Relaxed crystal structures

Be4ZrN4 (P2/m), relaxed in r2SCAN:
{"group": "P2/m", "cell": {"a": 5.052, "b": 3.014, "c": 5.211, "beta": 93.29}, "sites": [["Zr", "1a", 0, 0, 0], ["N", "2m", 0.3065, 0, 0.3165], ["N", "2n", 0.8306, 0.5, 0.2583], ["Be", "2m", 0.366, 0, 0.6559], ["Be", "2n", 0.8213, 0.5, 0.606]]}

ZnAl3ZrN5 (R3m), relaxed in r2SCAN:
{"group": "R3m", "cell": {"a": 3.181, "c": 38.21}, "sites": [["Zr", "3a", 0, 0, 0], ["N", "3a", 0, 0, 0.3605], ["Al", "3a", 0, 0, 0.41], ["N", "3a", 0, 0, 0.091], ["Al", "3a", 0, 0, 0.1408], ["N", "3a", 0, 0, 0.4885], ["Al", "3a", 0, 0, 0.5384], ["N", "3a", 0, 0, 0.219], ["Zn", "3a", 0, 0, 0.2701], ["N", "3a", 0, 0, 0.6311]]}

MgAl3ZrN5 (R3m), relaxed in r2SCAN:
{"group": "R3m", "cell": {"a": 3.148, "c": 38.256}, "sites": [["Zr", "3a", 0, 0, 0], ["N", "3a", 0, 0, 0.362], ["Al", "3a", 0, 0, 0.4108], ["N", "3a", 0, 0, 0.7601], ["Al", "3a", 0, 0, 0.809], ["N", "3a", 0, 0, 0.4917], ["Al", "3a", 0, 0, 0.5406], ["N", "3a", 0, 0, 0.8918], ["Mg", "3a", 0, 0, 0.2673], ["N", "3a", 0, 0, 0.6313]]}

Mg2Be2ZrN4 (R-3m), relaxed in r2SCAN:
{"group": "R-3m", "cell": {"a": 3.103, "c": 30.474}, "sites": [["Zr", "3a", 0, 0, 0], ["N", "6c", 0, 0, 0.2921], ["Mg", "6c", 0, 0, 0.4184], ["N", "6c", 0, 0, 0.1303], ["Be", "6c", 0, 0, 0.1869]]}

Mg3Be2Zr2N6 (R-3m), relaxed in r2SCAN:
{"group": "R-3m", "cell": {"a": 3.145, "c": 45.808}, "sites": [["Mg", "3a", 0, 0, 0], ["N", "6c", 0, 0, 0.3625], ["Zr", "6c", 0, 0, 0.723], ["N", "6c", 0, 0, 0.0835], ["Mg", "6c", 0, 0, 0.4459], ["N", "6c", 0, 0, 0.8092], ["Be", "6c", 0, 0, 0.8466]]}

Mg3Be2Zr2N6 (R-3m), relaxed in PBEsol:
{"group": "R-3m", "cell": {"a": 3.133, "c": 45.781}, "sites": [["Mg", "3a", 0, 0, 0], ["N", "6c", 0, 0, 0.3626], ["Zr", "6c", 0, 0, 0.7229], ["N", "6c", 0, 0, 0.0833], ["Mg", "6c", 0, 0, 0.4458], ["N", "6c", 0, 0, 0.8092], ["Be", "6c", 0, 0, 0.8468]]}

MgZrN2 (I41/amd), relaxed in PBEsol:
{"group": "I4_1/amd", "origin": 1, "cell": {"a": 4.441, "c": 9.153}, "sites": [["Zr", "4a", 0, 0, 0], ["Mg", "4b", 0, 0, 0.5], ["N", "8e", 0, 0, 0.2404]]}

Mg3ZrTaN5 (Cm), relaxed in r2SCAN:
{"group": "Im", "cell": {"a": 7.097, "b": 4.355, "c": 6.957, "beta": 89.18}, "sites": [["Zr", "2a", 0, 0, 0], ["Ta", "2a", 0.1827, 0, 0.4046], ["Mg", "2a", 0.3897, 0, 0.8074], ["Mg", "2a", 0.5879, 0, 0.2003], ["Mg", "2a", 0.7985, 0, 0.6006], ["N", "2a", 0.4749, 0, 0.4926], ["N", "2a", 0.6945, 0, 0.9069], ["N", "2a", 0.9137, 0, 0.3078], ["N", "2a", 0.0984, 0, 0.694], ["N", "2a", 0.2787, 0, 0.1148]]}

Be2ZrSiN4 (I-42m), relaxed in r2SCAN:
{"group": "I-42m", "cell": {"a": 4.544, "c": 7.408}, "sites": [["Si", "2a", 0, 0, 0], ["Zr", "2b", 0, 0, 0.5], ["Be", "4d", 0, 0.5, 0.25], ["N", "8i", 0.2184, 0.2184, 0.1379]]}

MgAl2ZrN4 (R3m), relaxed in r2SCAN:
{"group": "R3m", "cell": {"a": 3.164, "c": 61.102}, "sites": [["Zr", "3a", 0, 0, 0], ["N", "3a", 0, 0, 0.351], ["Al", "3a", 0, 0, 0.3813], ["N", "3a", 0, 0, 0.0581], ["Al", "3a", 0, 0, 0.0887], ["N", "3a", 0, 0, 0.4321], ["Al", "3a", 0, 0, 0.4627], ["N", "3a", 0, 0, 0.1394], ["Al", "3a", 0, 0, 0.17], ["N", "3a", 0, 0, 0.5145], ["Mg", "3a", 0, 0, 0.8741], ["N", "3a", 0, 0, 0.2267], ["Zr", "3a", 0, 0, 0.582], ["N", "3a", 0, 0, 0.934], ["Mg", "3a", 0, 0, 0.2919], ["N", "3a", 0, 0, 0.6447]]}

BeAl3ZrN5 (R3m), relaxed in r2SCAN:
{"group": "R3m", "cell": {"a": 3.143, "c": 36.749}, "sites": [["Zr", "3a", 0, 0, 0], ["N", "3a", 0, 0, 0.362], ["Al", "3a", 0, 0, 0.4136], ["N", "3a", 0, 0, 0.0953], ["Al", "3a", 0, 0, 0.1473], ["N", "3a", 0, 0, 0.4957], ["Al", "3a", 0, 0, 0.5477], ["N", "3a", 0, 0, 0.2291], ["Be", "3a", 0, 0, 0.2733], ["N", "3a", 0, 0, 0.6285]]}

ZnAl3ZrN5 (P3m1), relaxed in r2SCAN:
{"group": "P3m1", "cell": {"a": 3.174, "c": 13.069}, "sites": [["Zr", "1a", 0, 0, 0], ["N", "1b", "1/3", "2/3", 0.0842], ["Al", "1b", "1/3", "2/3", 0.2246], ["N", "1a", 0, 0, 0.2734], ["Al", "1a", 0, 0, 0.4156], ["N", "1b", "1/3", "2/3", 0.4621], ["Zn", "1b", "1/3", "2/3", 0.6077], ["N", "1a", 0, 0, 0.706], ["Al", "1c", "2/3", "1/3", 0.7723], ["N", "1c", "2/3", "1/3", 0.906]]}
